Relaxed structures from a DFT study of interstitial H at the coincidence interface of NiAl(110) with two sheets of graphene

They can include metastable forms and reference structures, such as a clean host or a free molecule. Learned potentials proposed many of the starting structures, and made any amorphous part.

A periodic cell (Al64HNi64), relaxed in r2SCAN+rVV10:
129
Lattice="11.4287 0 0 0 11.4287 0 0 0 11.4287" pbc="T T T"
Ni 0.011 0 0.017
Ni 0.011 2.85 0.017
Ni 5.725 2.854 0.009
Ni 2.876 5.715 -0.001
Ni 5.725 5.709 0.007
Ni 8.574 5.715 0
Ni 2.876 8.563 -0.001
Ni 5.725 8.569 0.007
Ni 8.573 8.564 -0.001
Ni 5.725 11.425 0.009
Al 1.464 1.425 1.411
Al 4.296 1.425 1.438
Al 7.153 1.425 1.438
Al 9.986 1.425 1.412
Al 1.454 4.302 1.422
Al 4.297 4.282 1.438
Al 7.153 4.282 1.438
Al 9.996 4.302 1.422
Al 1.445 7.139 1.431
Al 4.301 7.14 1.434
Al 7.149 7.139 1.434
Al 10.005 7.139 1.431
Al 1.454 9.977 1.422
Al 4.297 9.997 1.438
Al 7.152 9.997 1.438
Al 9.995 9.977 1.422
Ni 2.858 0 2.865
Ni 8.591 0 2.865
H 0.011 1.425 2.865
Ni 2.858 2.851 2.865
Ni 5.725 2.852 2.865
Ni 8.592 2.85 2.865
Ni 0.01 2.996 2.865
Ni 0.011 5.734 2.865
Ni 2.879 5.717 2.865
Ni 5.725 5.71 2.865
Ni 8.571 5.717 2.865
Ni 0.01 8.545 2.865
Ni 2.878 8.562 2.865
Ni 5.725 8.569 2.865
Ni 8.571 8.562 2.865
Ni 0.01 11.283 2.865
Ni 5.724 11.427 2.865
Al 1.464 1.425 4.318
Al 4.296 1.425 4.292
Al 7.153 1.425 4.293
Al 9.985 1.425 4.319
Al 1.454 4.302 4.309
Al 4.297 4.282 4.293
Al 7.153 4.282 4.293
Al 9.995 4.302 4.309
Al 1.445 7.139 4.3
Al 4.301 7.139 4.296
Al 7.149 7.139 4.296
Al 10.005 7.139 4.3
Al 1.454 9.977 4.309
Al 4.297 9.997 4.293
Al 7.152 9.997 4.293
Al 9.996 9.977 4.309
Ni 0.011 0 5.713
Ni 0.01 2.85 5.713
Ni 2.878 2.86 5.733
Ni 5.725 2.854 5.721
Ni 8.572 2.86 5.733
Ni 0.011 5.717 5.733
Ni 2.876 5.715 5.731
Ni 5.725 5.709 5.723
Ni 8.573 5.715 5.731
Ni 0.011 8.562 5.733
Ni 2.876 8.563 5.731
Ni 5.725 8.57 5.723
Ni 8.573 8.563 5.731
Ni 2.878 11.419 5.733
Ni 5.725 11.425 5.721
Ni 8.572 11.419 5.733
Al 1.438 1.425 7.151
Al 4.298 1.425 7.152
Al 7.152 1.425 7.152
Al 10.012 1.425 7.151
Al 1.438 4.282 7.152
Al 4.3 4.283 7.154
Al 7.15 4.282 7.154
Al 10.011 4.282 7.152
Al 1.442 7.139 7.155
Al 4.301 7.139 7.155
Al 7.149 7.139 7.155
Al 10.008 7.139 7.155
Al 1.438 9.997 7.152
Al 4.3 9.996 7.154
Al 7.15 9.996 7.154
Al 10.011 9.997 7.152
Ni 5.725 0 8.579
Ni 0.01 2.852 8.58
Ni 2.866 2.854 8.579
Ni 5.725 2.85 8.579
Ni 8.583 2.854 8.58
Ni 0.011 5.71 8.579
Ni 2.868 5.71 8.579
Ni 5.725 5.709 8.579
Ni 8.581 5.709 8.58
Ni 0.01 8.569 8.579
Ni 2.868 8.57 8.579
Ni 5.725 8.57 8.579
Ni 8.581 8.569 8.579
Ni 0.011 11.427 8.579
Ni 2.866 11.425 8.579
Ni 8.583 11.425 8.58
Al 1.438 1.425 10.008
Al 4.298 1.425 10.007
Al 7.152 1.425 10.007
Al 10.012 1.425 10.008
Al 1.438 4.282 10.008
Al 4.3 4.283 10.005
Al 7.15 4.282 10.005
Al 10.012 4.282 10.007
Al 1.442 7.139 10.004
Al 4.301 7.139 10.004
Al 7.149 7.139 10.004
Al 10.008 7.139 10.004
Al 1.438 9.997 10.007
Al 4.3 9.996 10.005
Al 7.15 9.996 10.005
Al 10.012 9.997 10.007
Ni 2.878 2.86 11.426
Ni 8.572 2.859 11.426
Ni 0.011 5.717 11.426
Ni 0.01 8.562 11.426
Ni 2.878 11.419 11.426
Ni 8.572 11.419 11.426

A periodic cell (Al54C80HNi54), relaxed in r2SCAN+rVV10 with the first 58 atoms held:
189
Lattice="8.5725 0 0 0 12.1234 0 -4.1205 0 20.717" pbc="T T T"
C -2.242 1.199 15.523
C -0.816 1.199 15.523
C 2.044 1.199 15.521
C 3.47 1.199 15.521
C -2.959 2.412 15.52
C -0.099 2.412 15.523
C 1.327 2.412 15.523
C 4.187 2.412 15.52
C -2.242 3.624 15.518
C -0.817 3.624 15.521
C 2.045 3.624 15.52
C 3.47 3.624 15.517
C -2.959 4.836 15.518
C -0.098 4.836 15.52
C 1.327 4.836 15.518
C 4.188 4.836 15.517
C -2.242 6.049 15.521
C -0.816 6.049 15.519
C 2.044 6.049 15.517
C 3.47 6.049 15.518
C -2.959 7.262 15.518
C -0.098 7.261 15.52
C 1.327 7.261 15.518
C 4.188 7.262 15.517
C -2.242 8.473 15.518
C -0.817 8.473 15.521
C 2.045 8.473 15.52
C 3.47 8.473 15.517
C -2.959 9.685 15.52
C -0.099 9.686 15.523
C 1.327 9.686 15.523
C 4.187 9.686 15.52
C -2.242 10.898 15.523
C -0.816 10.898 15.523
C 2.044 10.899 15.521
C 3.47 10.899 15.521
C -2.96 12.11 15.522
C -0.098 12.11 15.523
C 1.327 12.11 15.521
C 4.188 12.11 15.52
Al -2.02 2.006 19.077
Al 0.838 2.009 19.075
Al 3.696 2.007 19.075
Al -2.019 6.049 19.073
Al 0.839 6.049 19.079
Al 3.695 6.049 19.073
Al -2.02 10.091 19.077
Al 0.838 10.088 19.075
Al 3.696 10.09 19.075
Ni -3.449 4.03 19.255
Ni -0.593 4.028 19.253
Ni 2.267 4.027 19.254
Ni -3.449 8.068 19.255
Ni -0.593 8.07 19.253
Ni 2.267 8.07 19.254
Ni -3.45 12.11 19.255
Ni -0.588 12.11 19.254
Ni 2.263 12.11 19.255
Al 4.958 4.029 0.45
Al 2.101 8.069 0.449
Al 4.958 8.069 0.449
Ni 0.671 2.008 0.473
Ni 3.531 2.008 0.473
Ni 6.386 2.008 0.472
Al 2.101 4.028 0.451
Al 7.815 4.029 0.451
Ni 0.672 6.048 0.474
Ni 3.528 6.048 0.475
Ni 6.388 6.05 0.474
Al 7.815 8.069 0.45
Ni 0.671 10.09 0.475
Ni 3.53 10.09 0.475
Ni 6.387 10.089 0.474
Al 2.101 12.111 0.451
Al 4.958 12.11 0.452
Al 7.815 12.11 0.45
Al 2.1 2.008 2.482
Al 4.962 2.009 2.482
Al 7.812 2.009 2.482
Ni 0.67 4.028 2.467
Ni 3.531 4.028 2.467
Ni 6.387 4.031 2.467
Al 2.1 6.049 2.486
Al 4.956 6.05 2.484
Al 7.817 6.05 2.484
Ni 0.673 8.071 2.46
Ni 3.528 8.071 2.46
Ni 6.387 8.069 2.467
Al 2.1 10.091 2.485
Al 4.957 10.09 2.484
Al 7.816 10.09 2.484
Ni 0.669 12.111 2.466
Ni 3.531 12.111 2.466
Ni 6.387 12.109 2.467
Ni 0.661 2.009 4.501
Ni 3.54 2.009 4.501
Ni 6.387 2.008 4.518
Al -0.757 4.029 4.501
Al 2.1 4.029 4.495
Al 4.958 4.029 4.501
Ni 0.673 6.05 4.514
Ni 3.528 6.05 4.514
Ni 6.387 6.051 4.51
Al -0.754 8.07 4.495
Al 2.1 8.07 4.495
Al 4.955 8.07 4.495
Ni 0.672 10.091 4.513
Ni 3.528 10.091 4.513
Ni 6.387 10.09 4.509
Al -0.756 12.111 4.5
Al 2.1 12.112 4.492
Al 4.957 12.111 4.5
Al -0.753 2.007 6.545
Al 2.1 2.008 6.481
Al 4.954 2.007 6.545
Ni 0.679 4.018 6.522
Ni 3.522 4.018 6.522
Ni 6.387 4.023 6.511
Al -0.76 6.044 6.525
Al 4.961 6.044 6.525
Al 2.1 6.058 6.528
Ni 0.665 8.071 6.513
Ni 3.536 8.071 6.513
Ni 6.387 8.069 6.501
Al -0.76 10.095 6.525
Al 2.1 10.08 6.522
Al 4.961 10.095 6.524
Ni 0.683 12.117 6.518
Ni 3.518 12.117 6.518
Ni 6.387 12.117 6.508
Ni 6.387 6.046 8.44
Ni 0.655 6.062 8.443
Ni 3.546 6.062 8.443
Ni 0.662 10.081 8.44
Ni 3.539 10.082 8.439
Ni 6.387 10.09 8.44
Ni 0.748 2.014 8.466
Ni 3.453 2.014 8.466
Ni 6.387 2.007 8.452
Al -0.757 4.023 8.623
Al 4.958 4.023 8.623
Al 2.101 4.099 8.6
Al -0.767 8.072 8.626
Al 2.101 8.068 8.621
Al 4.968 8.072 8.627
Al 2.1 12.043 8.603
Al -0.761 12.113 8.614
Al 4.961 12.113 8.614
H 2.1 1.741 9.413
C -1.53 0.022 12.189
C 1.332 0.022 12.185
C 2.757 0.022 12.185
C 5.618 0.022 12.189
C -0.811 1.234 12.193
C 0.613 1.234 12.192
C 3.475 1.234 12.193
C 4.9 1.234 12.193
C -1.53 2.446 12.191
C 1.332 2.446 12.196
C 2.756 2.446 12.197
C 5.619 2.446 12.192
C -0.812 3.659 12.187
C 0.613 3.659 12.19
C 3.475 3.659 12.191
C 4.9 3.659 12.187
C -1.53 4.872 12.185
C 1.332 4.871 12.184
C 2.756 4.871 12.184
C 5.618 4.872 12.185
C -0.811 6.083 12.184
C 0.613 6.083 12.18
C 3.476 6.083 12.18
C 4.899 6.083 12.184
C -1.53 7.295 12.181
C 1.332 7.295 12.178
C 2.756 7.295 12.178
C 5.618 7.295 12.181
C -0.811 8.508 12.179
C 0.613 8.508 12.179
C 3.475 8.508 12.18
C 4.9 8.508 12.179
C -1.53 9.721 12.182
C 1.332 9.72 12.181
C 2.756 9.72 12.181
C 5.619 9.721 12.183
C -0.811 10.932 12.186
C 0.613 10.932 12.183
C 3.475 10.932 12.183
C 4.899 10.932 12.186

A periodic cell (Al54C80HNi54), relaxed in r2SCAN+rVV10 with the first 58 atoms held:
189
Lattice="8.5725 0 0 0 12.1234 0 -4.1205 0 20.717" pbc="T T T"
C -2.242 1.199 15.523
C -0.816 1.199 15.523
C 2.044 1.199 15.521
C 3.47 1.199 15.521
C -2.959 2.412 15.52
C -0.099 2.412 15.523
C 1.327 2.412 15.523
C 4.187 2.412 15.52
C -2.242 3.624 15.518
C -0.817 3.624 15.521
C 2.045 3.624 15.52
C 3.47 3.624 15.517
C -2.959 4.836 15.518
C -0.098 4.836 15.52
C 1.327 4.836 15.518
C 4.188 4.836 15.517
C -2.242 6.049 15.521
C -0.816 6.049 15.519
C 2.044 6.049 15.517
C 3.47 6.049 15.518
C -2.959 7.262 15.518
C -0.098 7.261 15.52
C 1.327 7.261 15.518
C 4.188 7.262 15.517
C -2.242 8.473 15.518
C -0.817 8.473 15.521
C 2.045 8.473 15.52
C 3.47 8.473 15.517
C -2.959 9.685 15.52
C -0.099 9.686 15.523
C 1.327 9.686 15.523
C 4.187 9.686 15.52
C -2.242 10.898 15.523
C -0.816 10.898 15.523
C 2.044 10.899 15.521
C 3.47 10.899 15.521
C -2.96 12.11 15.522
C -0.098 12.11 15.523
C 1.327 12.11 15.521
C 4.188 12.11 15.52
Al -2.02 2.006 19.077
Al 0.838 2.009 19.075
Al 3.696 2.007 19.075
Al -2.019 6.049 19.073
Al 0.839 6.049 19.079
Al 3.695 6.049 19.073
Al -2.02 10.091 19.077
Al 0.838 10.088 19.075
Al 3.696 10.09 19.075
Ni -3.449 4.03 19.255
Ni -0.593 4.028 19.253
Ni 2.267 4.027 19.254
Ni -3.449 8.068 19.255
Ni -0.593 8.07 19.253
Ni 2.267 8.07 19.254
Ni -3.45 12.11 19.255
Ni -0.588 12.11 19.254
Ni 2.263 12.11 19.255
Al 2.101 4.029 0.45
Al 4.958 4.03 0.449
Al 7.816 4.029 0.449
Al 4.958 8.07 0.449
Ni 0.671 2.008 0.475
Ni 3.53 2.01 0.475
Ni 6.387 2.009 0.475
Ni 3.529 6.049 0.474
Ni 0.672 6.05 0.474
Ni 6.388 6.05 0.474
Al 2.101 8.07 0.45
Al 7.816 8.071 0.451
Ni 0.673 10.091 0.473
Ni 3.53 10.091 0.472
Ni 6.386 10.091 0.473
Al 2.101 12.112 0.45
Al 4.958 12.112 0.452
Al 7.815 12.111 0.451
Al 2.1 2.011 2.484
Al 4.96 2.011 2.485
Al 7.816 2.01 2.486
Ni 0.671 4.032 2.46
Ni 3.53 4.031 2.467
Ni 6.389 4.032 2.46
Al 2.1 6.051 2.483
Al 4.959 6.051 2.483
Al 7.816 6.053 2.485
Ni 0.675 8.073 2.466
Ni 3.53 8.07 2.466
Ni 6.385 8.073 2.466
Al 2.105 10.093 2.482
Al 4.955 10.093 2.482
Al 7.816 10.093 2.482
Ni 0.674 12.113 2.467
Ni 3.53 12.116 2.468
Ni 6.385 12.113 2.468
Ni 0.671 2.013 4.514
Ni 3.53 2.014 4.51
Ni 6.389 2.013 4.514
Al -0.757 4.033 4.495
Al 2.098 4.033 4.495
Al 4.962 4.033 4.495
Ni 0.672 6.054 4.513
Ni 3.53 6.052 4.508
Ni 6.388 6.055 4.513
Al -0.757 8.075 4.492
Al 2.101 8.074 4.5
Al 4.959 8.074 4.5
Ni 0.683 10.095 4.5
Ni 3.53 10.095 4.518
Ni 6.376 10.095 4.501
Al -0.756 12.115 4.495
Al 2.101 12.115 4.501
Al 4.958 12.115 4.502
Al -0.756 2.021 6.527
Al 2.104 2.008 6.526
Al 4.956 2.008 6.526
Ni 0.678 4.035 6.513
Ni 3.531 4.033 6.5
Ni 6.381 4.034 6.513
Al -0.756 6.044 6.522
Al 2.105 6.058 6.525
Al 4.955 6.058 6.524
Ni 0.662 8.081 6.517
Ni 3.53 8.08 6.508
Ni 6.398 8.081 6.518
Al -0.756 10.095 6.48
Al 2.097 10.094 6.544
Al 4.962 10.094 6.545
Ni 0.665 12.105 6.522
Ni 3.529 12.11 6.511
Ni 6.395 12.106 6.522
Ni 0.688 2.026 8.442
Ni 3.529 2.01 8.443
Ni 6.374 2.028 8.441
Ni 0.681 6.045 8.44
Ni 6.377 6.045 8.437
Ni 3.533 6.056 8.441
Ni 0.6 10.103 8.465
Ni 3.527 10.095 8.453
Ni 6.463 10.1 8.464
Al -0.757 0.061 8.602
Al -0.756 4.033 8.625
Al 2.111 4.037 8.622
Al 4.949 4.034 8.627
Al -0.756 8.008 8.601
Al 2.103 8.075 8.613
Al 4.957 8.078 8.616
Al 2.102 12.112 8.624
Al 4.96 12.111 8.621
H -0.753 9.84 9.411
C -1.525 0.018 12.191
C 1.336 0.018 12.186
C 2.761 0.018 12.184
C 5.622 0.018 12.19
C -0.806 1.23 12.187
C 0.618 1.23 12.184
C 3.48 1.23 12.183
C 4.904 1.23 12.185
C -1.526 2.442 12.182
C 1.337 2.442 12.181
C 2.761 2.442 12.181
C 5.623 2.442 12.182
C -0.807 3.655 12.179
C 0.618 3.654 12.179
C 3.479 3.654 12.179
C 4.904 3.655 12.178
C -1.525 4.867 12.181
C 1.336 4.867 12.178
C 2.761 4.867 12.177
C 5.623 4.867 12.181
C -0.806 6.079 12.185
C 0.617 6.079 12.18
C 3.48 6.079 12.179
C 4.904 6.079 12.184
C -1.525 7.291 12.187
C 1.336 7.291 12.183
C 2.761 7.292 12.182
C 5.623 7.291 12.187
C -0.807 8.504 12.191
C 0.618 8.504 12.189
C 3.479 8.504 12.188
C 4.904 8.504 12.188
C -1.526 9.717 12.198
C 1.337 9.716 12.191
C 2.761 9.716 12.19
C 5.623 9.717 12.196
C -0.807 10.928 12.197
C 0.618 10.928 12.192
C 3.48 10.928 12.189
C 4.904 10.928 12.193

A periodic cell (Al54C80HNi54), relaxed in r2SCAN+rVV10 with the first 58 atoms held:
189
Lattice="8.5725 0 0 0 12.1234 0 -4.1205 0 20.717" pbc="T T T"
C -2.242 1.199 15.523
C -0.816 1.199 15.523
C 2.044 1.199 15.521
C 3.47 1.199 15.521
C -2.959 2.412 15.52
C -0.099 2.412 15.523
C 1.327 2.412 15.523
C 4.187 2.412 15.52
C -2.242 3.624 15.518
C -0.817 3.624 15.521
C 2.045 3.624 15.52
C 3.47 3.624 15.517
C -2.959 4.836 15.518
C -0.098 4.836 15.52
C 1.327 4.836 15.518
C 4.188 4.836 15.517
C -2.242 6.049 15.521
C -0.816 6.049 15.519
C 2.044 6.049 15.517
C 3.47 6.049 15.518
C -2.959 7.262 15.518
C -0.098 7.261 15.52
C 1.327 7.261 15.518
C 4.188 7.262 15.517
C -2.242 8.473 15.518
C -0.817 8.473 15.521
C 2.045 8.473 15.52
C 3.47 8.473 15.517
C -2.959 9.685 15.52
C -0.099 9.686 15.523
C 1.327 9.686 15.523
C 4.187 9.686 15.52
C -2.242 10.898 15.523
C -0.816 10.898 15.523
C 2.044 10.899 15.521
C 3.47 10.899 15.521
C -2.96 12.11 15.522
C -0.098 12.11 15.523
C 1.327 12.11 15.521
C 4.188 12.11 15.52
Al -2.02 2.006 19.077
Al 0.838 2.009 19.075
Al 3.696 2.007 19.075
Al -2.019 6.049 19.073
Al 0.839 6.049 19.079
Al 3.695 6.049 19.073
Al -2.02 10.091 19.077
Al 0.838 10.088 19.075
Al 3.696 10.09 19.075
Ni -3.449 4.03 19.255
Ni -0.593 4.028 19.253
Ni 2.267 4.027 19.254
Ni -3.449 8.068 19.255
Ni -0.593 8.07 19.253
Ni 2.267 8.07 19.254
Ni -3.45 12.11 19.255
Ni -0.588 12.11 19.254
Ni 2.263 12.11 19.255
Al 2.1 4.028 0.45
Al 2.1 8.069 0.45
Al 4.958 8.069 0.448
Ni 0.671 2.007 0.472
Ni 3.529 2.007 0.473
Ni 6.387 2.007 0.473
Al 4.958 4.027 0.45
Al 7.816 4.028 0.45
Ni 0.672 6.049 0.473
Ni 3.528 6.048 0.474
Ni 6.387 6.048 0.474
Al 7.816 8.069 0.45
Ni 0.671 10.089 0.474
Ni 3.53 10.09 0.475
Ni 6.386 10.09 0.475
Al 2.101 12.109 0.45
Al 4.958 12.11 0.453
Al 7.815 12.109 0.451
Al 2.096 2.006 2.482
Al 4.958 2.006 2.482
Al 7.819 2.006 2.482
Ni 0.672 4.029 2.466
Ni 3.527 4.027 2.466
Ni 6.389 4.027 2.465
Al 2.101 6.048 2.483
Al 4.958 6.047 2.484
Al 7.815 6.048 2.484
Ni 0.672 8.069 2.467
Ni 3.531 8.067 2.46
Ni 6.385 8.067 2.46
Al 2.102 10.088 2.485
Al 4.958 10.089 2.486
Al 7.814 10.088 2.485
Ni 0.672 12.107 2.467
Ni 3.527 12.11 2.467
Ni 6.389 12.11 2.468
Ni 0.671 2.006 4.517
Ni 3.518 2.006 4.5
Ni 6.397 2.005 4.5
Al -0.758 4.027 4.5
Al 2.1 4.027 4.5
Al 4.958 4.026 4.492
Ni 0.672 6.048 4.509
Ni 3.529 6.046 4.513
Ni 6.386 6.046 4.513
Al -0.76 8.068 4.495
Al 2.103 8.068 4.495
Al 4.958 8.068 4.495
Ni 0.671 10.087 4.511
Ni 3.53 10.088 4.514
Ni 6.385 10.088 4.514
Al -0.757 12.109 4.502
Al 2.1 12.109 4.501
Al 4.957 12.109 4.495
Al -0.761 2.007 6.545
Al 2.103 2.007 6.543
Al 4.957 2.006 6.481
Ni 0.671 4.021 6.508
Ni 3.539 4.021 6.517
Ni 6.376 4.02 6.518
Al -0.754 6.043 6.524
Al 2.096 6.043 6.525
Al 4.957 6.057 6.522
Ni 0.671 8.069 6.501
Ni 3.523 8.067 6.513
Ni 6.392 8.067 6.513
Al -0.755 10.094 6.527
Al 2.097 10.093 6.526
Al 4.957 10.081 6.527
Ni 0.672 12.114 6.511
Ni 3.536 12.119 6.522
Ni 6.378 12.119 6.521
Ni 0.668 6.046 8.441
Ni 3.521 6.056 8.44
Ni 6.397 6.056 8.437
Ni 0.673 10.091 8.443
Ni 3.514 10.076 8.442
Ni 6.399 10.074 8.441
Ni 0.673 2.007 8.453
Ni 3.601 1.998 8.465
Ni 6.312 2.002 8.463
Al -0.755 4.023 8.617
Al 2.098 4.026 8.613
Al 4.957 4.093 8.601
Al -0.748 8.068 8.626
Al 2.091 8.065 8.623
Al 4.957 8.068 8.625
Al 4.959 12.041 8.602
Al -0.758 12.113 8.62
Al 2.099 12.113 8.624
H 4.954 2.257 9.409
C -1.548 0.038 12.191
C 1.313 0.038 12.186
C 2.738 0.038 12.187
C 5.599 0.038 12.193
C -0.83 1.251 12.195
C 0.594 1.251 12.19
C 3.456 1.251 12.194
C 4.881 1.251 12.199
C -1.549 2.463 12.197
C 1.313 2.463 12.191
C 2.737 2.463 12.192
C 5.6 2.463 12.201
C -0.83 3.676 12.19
C 0.595 3.675 12.188
C 3.456 3.675 12.19
C 4.881 3.675 12.192
C -1.548 4.888 12.188
C 1.313 4.888 12.183
C 2.738 4.888 12.183
C 5.6 4.888 12.188
C -0.83 6.1 12.185
C 0.594 6.1 12.18
C 3.457 6.1 12.181
C 4.88 6.1 12.185
C -1.549 7.312 12.181
C 1.313 7.312 12.178
C 2.738 7.312 12.178
C 5.599 7.312 12.182
C -0.83 8.525 12.179
C 0.595 8.525 12.18
C 3.456 8.525 12.181
C 4.881 8.525 12.179
C -1.549 9.738 12.182
C 1.313 9.737 12.182
C 2.737 9.737 12.182
C 5.6 9.738 12.184
C -0.83 10.949 12.186
C 0.594 10.949 12.184
C 3.456 10.949 12.186
C 4.881 10.949 12.188

A periodic cell (Al54C80HNi54), relaxed in r2SCAN+rVV10 with the first 58 atoms held:
189
Lattice="8.5725 0 0 0 12.1234 0 -4.1205 0 20.717" pbc="T T T"
C -2.242 1.199 15.523
C -0.816 1.199 15.523
C 2.044 1.199 15.521
C 3.47 1.199 15.521
C -2.959 2.412 15.52
C -0.099 2.412 15.523
C 1.327 2.412 15.523
C 4.187 2.412 15.52
C -2.242 3.624 15.518
C -0.817 3.624 15.521
C 2.045 3.624 15.52
C 3.47 3.624 15.517
C -2.959 4.836 15.518
C -0.098 4.836 15.52
C 1.327 4.836 15.518
C 4.188 4.836 15.517
C -2.242 6.049 15.521
C -0.816 6.049 15.519
C 2.044 6.049 15.517
C 3.47 6.049 15.518
C -2.959 7.262 15.518
C -0.098 7.261 15.52
C 1.327 7.261 15.518
C 4.188 7.262 15.517
C -2.242 8.473 15.518
C -0.817 8.473 15.521
C 2.045 8.473 15.52
C 3.47 8.473 15.517
C -2.959 9.685 15.52
C -0.099 9.686 15.523
C 1.327 9.686 15.523
C 4.187 9.686 15.52
C -2.242 10.898 15.523
C -0.816 10.898 15.523
C 2.044 10.899 15.521
C 3.47 10.899 15.521
C -2.96 12.11 15.522
C -0.098 12.11 15.523
C 1.327 12.11 15.521
C 4.188 12.11 15.52
Al -2.02 2.006 19.077
Al 0.838 2.009 19.075
Al 3.696 2.007 19.075
Al -2.019 6.049 19.073
Al 0.839 6.049 19.079
Al 3.695 6.049 19.073
Al -2.02 10.091 19.077
Al 0.838 10.088 19.075
Al 3.696 10.09 19.075
Ni -3.449 4.03 19.255
Ni -0.593 4.028 19.253
Ni 2.267 4.027 19.254
Ni -3.449 8.068 19.255
Ni -0.593 8.07 19.253
Ni 2.267 8.07 19.254
Ni -3.45 12.11 19.255
Ni -0.588 12.11 19.254
Ni 2.263 12.11 19.255
Al 4.957 4.029 0.45
Al 2.101 8.07 0.45
Al 4.957 8.069 0.449
Al 7.816 8.07 0.449
Al 2.101 12.111 0.45
Ni 0.673 2.008 0.473
Ni 3.53 2.008 0.472
Ni 6.386 2.008 0.473
Al 2.101 4.029 0.451
Al 7.816 4.028 0.451
Ni 0.672 6.049 0.474
Ni 3.529 6.05 0.474
Ni 6.388 6.049 0.474
Ni 0.672 10.091 0.474
Ni 3.53 10.089 0.474
Ni 6.387 10.09 0.475
Al 4.958 12.111 0.451
Al 7.815 12.111 0.451
Al 2.104 2.009 2.481
Al 4.955 2.009 2.482
Al 7.816 2.009 2.482
Ni 0.674 4.029 2.467
Ni 3.53 4.032 2.467
Ni 6.385 4.029 2.467
Al 7.816 6.05 2.486
Al 2.099 6.05 2.485
Al 4.959 6.05 2.484
Ni 0.67 8.071 2.461
Ni 3.53 8.07 2.468
Ni 6.388 8.071 2.46
Al 2.1 10.091 2.484
Al 4.959 10.091 2.484
Al 7.816 10.092 2.485
Ni 0.674 12.112 2.466
Ni 3.529 12.11 2.466
Ni 6.385 12.112 2.466
Ni 0.683 2.01 4.5
Ni 3.53 2.009 4.517
Ni 6.376 2.01 4.5
Al -0.757 4.03 4.495
Al 2.101 4.03 4.501
Al 4.958 4.03 4.501
Ni 0.671 6.051 4.514
Ni 3.529 6.051 4.511
Ni 6.388 6.051 4.514
Al -0.757 8.07 4.495
Al 2.098 8.071 4.495
Al 4.961 8.071 4.495
Ni 0.671 10.092 4.513
Ni 3.53 10.09 4.509
Ni 6.388 10.092 4.514
Al -0.757 12.113 4.492
Al 2.101 12.112 4.5
Al 4.959 12.112 4.5
Al -0.756 2.009 6.48
Al 2.097 2.009 6.543
Al 4.961 2.008 6.544
Ni 0.664 4.02 6.521
Ni 3.53 4.024 6.511
Ni 6.395 4.019 6.522
Al 2.103 6.045 6.528
Al 4.956 6.045 6.526
Al -0.757 6.058 6.526
Ni 0.677 8.072 6.513
Ni 3.53 8.07 6.501
Ni 6.381 8.072 6.513
Al -0.756 10.082 6.523
Al 2.104 10.095 6.524
Al 4.954 10.096 6.525
Ni 0.663 12.118 6.518
Ni 3.529 12.117 6.508
Ni 6.397 12.118 6.518
Ni 3.533 6.048 8.443
Ni 0.682 6.063 8.443
Ni 6.375 6.063 8.44
Ni 0.685 10.083 8.44
Ni 3.528 10.094 8.441
Ni 6.376 10.081 8.439
Ni 0.601 2.014 8.464
Ni 3.527 2.007 8.453
Ni 6.461 2.017 8.463
Al 2.102 4.028 8.619
Al 4.958 4.025 8.623
Al -0.757 4.096 8.605
Al -0.757 8.073 8.626
Al 2.11 8.07 8.622
Al 4.949 8.073 8.627
Al -0.758 12.046 8.598
Al 2.103 12.114 8.618
Al 4.957 12.115 8.615
H -0.755 1.768 9.409
C -0.842 1.209 12.203
C 0.583 1.209 12.197
C 3.445 1.209 12.191
C 4.869 1.209 12.194
C -1.561 2.421 12.199
C 1.302 2.421 12.193
C 2.726 2.421 12.191
C 5.588 2.421 12.196
C -0.842 3.634 12.189
C 0.583 3.634 12.188
C 3.444 3.634 12.188
C 4.869 3.634 12.188
C -1.56 4.847 12.185
C 1.301 4.846 12.182
C 2.726 4.846 12.181
C 5.588 4.847 12.186
C -0.841 6.058 12.184
C 0.582 6.058 12.179
C 3.445 6.058 12.179
C 4.869 6.058 12.183
C -1.56 7.27 12.18
C 1.301 7.271 12.178
C 2.726 7.271 12.177
C 5.588 7.27 12.181
C -0.842 8.483 12.18
C 0.583 8.483 12.18
C 3.444 8.483 12.18
C 4.869 8.483 12.179
C -1.561 9.696 12.184
C 1.302 9.695 12.183
C 2.726 9.695 12.182
C 5.588 9.696 12.184
C -0.842 10.907 12.19
C 0.583 10.907 12.188
C 3.445 10.907 12.185
C 4.869 10.907 12.187
C -1.56 12.12 12.195
C 1.301 12.12 12.191
C 2.726 12.12 12.187
C 5.587 12.12 12.192
